Relaxed structures from a DFT study of the aqueous equilibrium [MoO2F2(OH)(H2O)]⁻ ⇌ [MoO3F2(H2O)]²⁻ + H⁺

They can include metastable forms and fragments. Learned potentials proposed many of the starting structures.

A dissolved species (2 F, 1 Mo and 3 O atoms, charge -2, singlet), relaxed in B3LYP-D4 in a continuum of water:
6
pbc="F F F"
Mo 0 0.001 0.001
F 0.592 -0.59 -1.822
F -0.593 0.587 1.824
O 0.564 -1.52 0.674
O -1.649 0.146 -0.583
O 1.086 1.376 -0.093

A dissolved species (2 F, 2 H, 1 Mo and 4 O atoms, charge -2, singlet), relaxed in B3LYP-D4 in a continuum of water:
9
pbc="F F F"
Mo -0.434 0.02 0.001
F 1.224 0.903 -0.94
F 1.136 -1.013 0.939
O -1.482 0.782 -1.141
O -1.544 -0.646 1.145
O -0.144 -1.508 -1.234
O -0.004 1.515 1.234
H 0.531 -2.094 -0.858
H 0.717 2.041 0.854

A dissolved species (2 F, 1 Mo and 3 O atoms, charge -2, singlet), relaxed in B3LYP-D4 in a continuum of water:
6
pbc="F F F"
Mo 0.049 -0.181 -0.03
F -1.696 0.631 0.485
F 0.409 1.874 0.083
O 1.351 -0.438 1.102
O -0.787 -1.724 0.02
O 0.673 -0.163 -1.659

A dissolved species (2 F, 2 H, 1 Mo and 4 O atoms, charge -2, singlet), relaxed in B3LYP-D4 in a continuum of water:
9
pbc="F F F"
Mo 0.348 0.641 -0.563
F -1.298 -0.423 -1.216
F 1.03 -1.305 -0.723
O 1.74 0.939 0.465
O -0.775 1.863 0.01
O 0.847 1.186 -2.142
O -0.461 -0.618 1.476
H -0.026 -1.476 1.336
H -1.406 -0.806 1.356

A dissolved species with 12 outer waters (2 F, 24 H, 1 Mo and 15 O atoms, charge -2, singlet), relaxed in B3LYP-D4 in a continuum of water:
42
pbc="F F F"
Mo 0.904 0.451 -0.088
F 1.628 -0.69 -1.642
F 0.182 1.558 1.386
O 1.334 -0.846 0.996
O -0.651 0.428 -0.911
O 2.108 1.654 -0.487
O 0.053 -3.322 0.523
H 0.476 -2.473 0.774
H 0.037 -3.279 -0.457
O -3.477 -0.815 1.791
H -4.445 -0.813 1.822
H -3.248 -1.064 0.855
O -2.707 -1.4 -0.741
H -3.346 -0.984 -1.364
H -1.918 -0.811 -0.793
O -2.532 2.052 -2.115
H -2.911 2.539 -1.343
H -1.805 1.514 -1.725
O 3.735 -2.278 -1.136
H 2.987 -1.68 -1.361
H 4.339 -2.224 -1.892
O 3.808 2.413 3.361
H 4.542 2.977 3.647
H 4.088 2.068 2.475
O 0.161 -2.88 -2.284
H 0.768 -3.493 -2.725
H 0.694 -2.069 -2.129
O -3.561 3.31 0.125
H -4.522 3.2 0.182
H -3.193 2.735 0.848
O 4.873 -1.297 1.156
H 4.308 -1.605 1.88
H 4.462 -1.675 0.338
O -2.461 1.741 2.051
H -1.511 1.658 1.826
H -2.826 0.827 1.97
O -4.323 0.029 -2.525
H -5.169 0.299 -2.137
H -3.728 0.817 -2.416
O 4.513 1.44 0.896
H 3.681 1.522 0.376
H 4.649 0.467 0.993

A dissolved species with 12 outer waters (2 F, 24 H, 1 Mo and 15 O atoms, charge -2, singlet), relaxed in B3LYP-D4 in a continuum of water:
42
pbc="F F F"
Mo 0.031 0.643 -1.309
F -0.068 -0.955 -2.501
F 0.107 2.209 -0.071
O 0.63 -0.391 -0.008
O -1.686 0.921 -1.553
O 1.163 1.41 -2.388
O -2.743 0.228 2.465
H -3.162 0.188 1.573
H -2.006 -0.424 2.427
O 2.769 0.538 1.584
H 3.372 -0.24 1.61
H 2.059 0.261 0.966
O -0.417 -1.331 2.353
H 0.08 -0.732 2.962
H -0.116 -1.031 1.462
O 0.981 0.659 3.71
H 0.342 1.318 3.345
H 1.703 0.636 3.038
O 2.107 -2.772 0.065
H 1.607 -1.933 -0.043
H 1.626 -3.238 0.788
O -3.834 0.128 -0.083
H -4.519 0.799 -0.219
H -3.072 0.423 -0.64
O -2.741 2.61 -3.473
H -2.365 2.008 -2.79
H -3.599 2.877 -3.113
O 0.679 -3.833 2.221
H 0.261 -2.948 2.379
H 1.27 -3.97 2.976
O 0.407 2.2 -4.927
H 0.716 1.999 -4.012
H 1.218 2.256 -5.455
O -0.91 2.31 2.469
H -1.629 1.633 2.457
H -0.555 2.305 1.556
O -0.829 -0.344 -5.091
H -0.596 -0.639 -4.188
H -0.428 0.551 -5.144
O 4.283 -1.808 1.42
H 4.33 -2.292 2.259
H 3.534 -2.231 0.924

A dissolved species with 12 outer waters (2 F, 26 H, 1 Mo and 16 O atoms, charge -2, singlet), relaxed in B3LYP-D4 in a continuum of water:
45
pbc="F F F"
Mo -0.129 1.095 -0.746
F -2.018 0.368 -1.293
F 0.268 -0.779 -1.626
O 1.499 1.042 -0.093
O -0.93 2.287 0.267
O 0.064 1.92 -2.26
O -0.613 -0.348 1.025
H -0.136 -1.208 1.102
H -1.551 -0.535 1.273
O -2.393 0.005 -3.946
H -2.243 0.142 -2.984
H -2.971 -0.77 -3.991
O -0.8 2.434 2.97
H -0.933 2.364 1.991
H -1.164 1.61 3.326
O -3.115 -2.049 -0.844
H -2.306 -2.611 -0.871
H -2.764 -1.16 -1.079
O 2.692 -1.116 -2.667
H 1.79 -1.049 -2.271
H 2.605 -1.769 -3.377
O 3.284 -0.017 3.444
H 2.721 -0.491 4.075
H 2.753 0.778 3.172
O 1.936 2.109 2.423
H 1.014 2.232 2.745
H 1.815 1.76 1.509
O 2.514 1.549 -3.599
H 2.673 0.617 -3.334
H 1.654 1.756 -3.175
O 2.969 -1.104 0.888
H 2.488 -0.351 0.473
H 3.156 -0.786 1.802
O -0.595 -3.238 -1.053
H -0.161 -3.285 -0.176
H -0.296 -2.356 -1.374
O -3.188 -1.019 1.678
H -3.281 -1.528 0.833
H -3.196 -1.686 2.381
O 0.829 -2.689 1.299
H 0.853 -3.021 2.209
H 1.686 -2.198 1.164
O -2.166 4.476 -0.813
H -1.733 3.687 -0.407
H -2.584 4.931 -0.068

A dissolved species with 12 outer waters (2 F, 26 H, 1 Mo and 16 O atoms, charge -2, singlet), relaxed in B3LYP-D4 in a continuum of water:
45
pbc="F F F"
Mo 0.205 0.027 -1.325
F -1.297 -0.845 -2.353
F 1.163 -1.454 -2.319
O 1.604 0.09 -0.239
O -1.026 0.82 -0.32
O 0.56 1.242 -2.52
O -0.365 -1.922 -0.037
H 0.124 -2.023 0.819
H -1.331 -1.985 0.195
O 3.977 1.427 -0.396
H 4.651 0.765 -0.612
H 3.137 0.912 -0.318
O 1.381 0.498 2.482
H 0.445 0.783 2.565
H 1.511 0.43 1.507
O 0.16 -4.34 -1.304
H -0.254 -4.975 -0.701
H -0.012 -3.462 -0.889
O -1.349 1.032 2.328
H -1.286 0.97 1.337
H -1.748 1.894 2.514
O -3.696 0.311 -0.532
H -4.131 0.913 0.089
H -2.74 0.563 -0.5
O -2.455 -1.292 3.262
H -3.243 -1.093 3.79
H -2.096 -0.411 2.993
O 3.178 -2.107 0.341
H 2.664 -1.308 0.072
H 4.008 -1.757 0.696
O -1.643 3.525 -0.601
H -1.345 3.68 -1.523
H -1.429 2.578 -0.456
O 2.949 2.707 -2.689
H 3.417 2.321 -1.917
H 2.102 2.214 -2.701
O -2.975 -2.102 0.663
H -2.875 -1.873 1.617
H -3.347 -1.286 0.255
O -0.671 3.579 -3.262
H 0.04 4.222 -3.406
H -0.205 2.732 -3.066
O 1.123 -2.274 2.246
H 1.187 -1.328 2.513
H 1.93 -2.398 1.699
